Relaxed surfaces of Ag12Te (P4/nmm)

Miller indices refer to the conventional cell with roughly a = 4.2 Å, c = 27.6 Å. A slab's termination, or an adsorbate's site, needn't be the most stable one. Unless it was free, the lattice is the bulk crystal's, which may come from another functional.

A (110) slab (96 Ag and 8 Te atoms), relaxed in r2SCAN+rVV10 with the first 52 atoms held:
104
Lattice="5.8403 0 0 0 28.1547 0 0 0 24.6205" pbc="T T F"
Ag 0 1.994 10.12
Ag 2.92 1.994 10.12
Ag 0 5.983 10.12
Ag 2.92 5.983 10.12
Ag 0 9.982 10.12
Ag 2.92 9.982 10.12
Ag 0 14.077 10.12
Ag 2.92 14.077 10.12
Ag 0 18.173 10.12
Ag 2.92 18.173 10.12
Ag 0 22.171 10.12
Ag 2.92 22.171 10.12
Ag 0 26.16 10.12
Ag 2.92 26.16 10.12
Ag 1.46 0 11.58
Ag 4.38 0 11.58
Ag 1.46 3.991 11.58
Ag 4.38 3.991 11.58
Ag 1.46 7.986 11.58
Ag 4.38 7.984 11.58
Te 4.38 12.063 11.58
Te 1.46 16.092 11.58
Ag 1.46 20.171 11.58
Ag 4.38 20.169 11.58
Ag 1.46 24.164 11.58
Ag 4.38 24.164 11.58
Ag 0 1.994 13.04
Ag 2.92 1.994 13.04
Ag 0 5.983 13.04
Ag 2.92 5.983 13.04
Ag 0 9.982 13.04
Ag 2.92 9.982 13.04
Ag 0 14.077 13.04
Ag 2.92 14.077 13.04
Ag 0 18.173 13.04
Ag 2.92 18.173 13.04
Ag 0 22.171 13.04
Ag 2.92 22.171 13.04
Ag 0 26.16 13.04
Ag 2.92 26.16 13.04
Ag 1.46 0 14.5
Ag 4.38 0 14.5
Ag 1.46 3.991 14.5
Ag 4.38 3.991 14.5
Ag 1.46 7.984 14.5
Ag 4.38 7.986 14.5
Te 1.46 12.063 14.5
Te 4.38 16.092 14.5
Ag 1.46 20.169 14.5
Ag 4.38 20.171 14.5
Ag 1.46 24.164 14.5
Ag 4.38 24.164 14.5
Ag 2.977 9.666 7.16
Ag 5.783 9.666 7.16
Ag 0.057 18.489 7.16
Ag 2.863 18.489 7.16
Ag 0.002 2.001 7.281
Ag 2.918 2.001 7.281
Ag 0.004 6.034 7.257
Ag 2.916 6.034 7.257
Ag 0 14.077 7.347
Ag 2.92 14.077 7.347
Ag 2.925 22.121 7.257
Ag 5.836 22.121 7.257
Ag 2.922 26.154 7.281
Ag 5.838 26.154 7.281
Te 1.46 11.918 7.935
Te 4.38 16.236 7.935
Ag 1.46 -0.002 8.626
Ag 4.38 0.002 8.626
Ag 1.46 4.014 8.608
Ag 4.38 4.013 8.603
Ag 1.46 24.142 8.603
Ag 4.38 24.141 8.608
Ag 4.38 7.93 8.709
Ag 1.46 7.951 8.727
Ag 1.46 20.225 8.709
Ag 4.38 20.204 8.727
Ag 2.923 1.993 15.993
Ag 5.838 1.993 15.993
Ag 2.923 5.992 16.002
Ag 5.838 5.992 16.002
Ag 2.954 10.146 16.032
Ag 5.807 10.146 16.032
Ag 0.034 18.009 16.032
Ag 2.887 18.009 16.032
Ag 0.003 22.163 16.002
Ag 2.918 22.163 16.002
Ag 0.003 26.161 15.993
Ag 2.918 26.161 15.993
Ag 0 14.077 16.437
Ag 2.92 14.077 16.437
Ag 1.46 0.002 17.349
Ag 4.38 -0.002 17.349
Ag 1.46 3.985 17.344
Ag 4.38 3.988 17.34
Ag 1.46 8.047 17.268
Ag 4.38 8.049 17.266
Ag 1.46 20.105 17.266
Ag 4.38 20.108 17.268
Ag 1.46 24.167 17.34
Ag 4.38 24.17 17.344
Te 4.38 11.98 17.625
Te 1.46 16.175 17.625

A (104) slab (72 Ag and 6 Te atoms), relaxed in r2SCAN+rVV10 with the first 28 atoms held:
78
Lattice="4.1297 0 0 0 32.6428 0 0 0 24.8481" pbc="T T F"
Ag 2.065 27.788 10.524
Ag 0 32.273 10.762
Ag 2.065 4.116 11
Ag 0 20.532 11.055
Ag 0 8.61 11.242
Ag 2.065 25.021 11.295
Ag 2.065 13.187 11.534
Ag 0 29.508 11.534
Ag 2.065 1.352 11.772
Ag 0 17.764 11.825
Ag 0 5.843 12.013
Ag 2.065 22.258 12.068
Te 2.065 10.404 12.295
Ag 0 26.743 12.305
Ag 2.065 31.228 12.543
Te 0 14.924 12.553
Ag 0 3.071 12.781
Ag 2.065 19.486 12.835
Ag 2.065 7.565 13.023
Ag 0 23.976 13.076
Ag 0 12.142 13.315
Ag 2.065 28.463 13.314
Ag 0 0.307 13.553
Ag 2.065 16.719 13.606
Ag 2.065 4.796 13.793
Ag 0 21.213 13.848
Ag 2.065 25.698 14.086
Ag 0 30.183 14.324
Ag 0 1.658 7.382
Ag 2.065 6.142 7.573
Ag 0 22.683 7.664
Ag 2.065 27.118 7.856
Ag 0 31.535 8.06
Ag 2.065 3.384 8.199
Ag 0 19.979 8.284
Te 2.065 12.604 8.44
Ag 0 7.802 8.496
Ag 2.065 24.373 8.499
Ag 2.065 15.429 8.635
Te 0 17.235 8.694
Ag 0 28.811 8.74
Ag 2.065 0.617 8.964
Ag 0 5.058 9.16
Ag 2.065 9.478 9.167
Ag 2.065 21.599 9.273
Ag 0 26.044 9.465
Ag 2.065 30.508 9.708
Ag 0 14.044 9.827
Ag 0 11.176 9.94
Ag 0 2.387 10.033
Ag 2.065 18.776 10.077
Ag 2.065 6.849 10.267
Ag 0 23.324 10.326
Ag 2.065 2.004 14.522
Ag 0 18.479 14.581
Ag 0 6.553 14.771
Ag 2.065 22.941 14.815
Ag 2.065 14.153 14.908
Ag 2.065 11.285 15.021
Ag 0 27.464 15.141
Ag 2.065 31.927 15.383
Ag 0 3.73 15.576
Ag 0 15.85 15.681
Ag 2.065 20.27 15.688
Ag 0 24.711 15.884
Ag 2.065 29.16 16.108
Te 2.065 8.093 16.154
Ag 0 9.9 16.213
Ag 0 0.955 16.349
Te 0 12.724 16.408
Ag 2.065 17.527 16.352
Ag 2.065 5.35 16.564
Ag 0 21.944 16.649
Ag 2.065 26.436 16.788
Ag 0 30.853 16.992
Ag 2.065 2.646 17.184
Ag 0 19.186 17.275
Ag 2.065 23.671 17.467
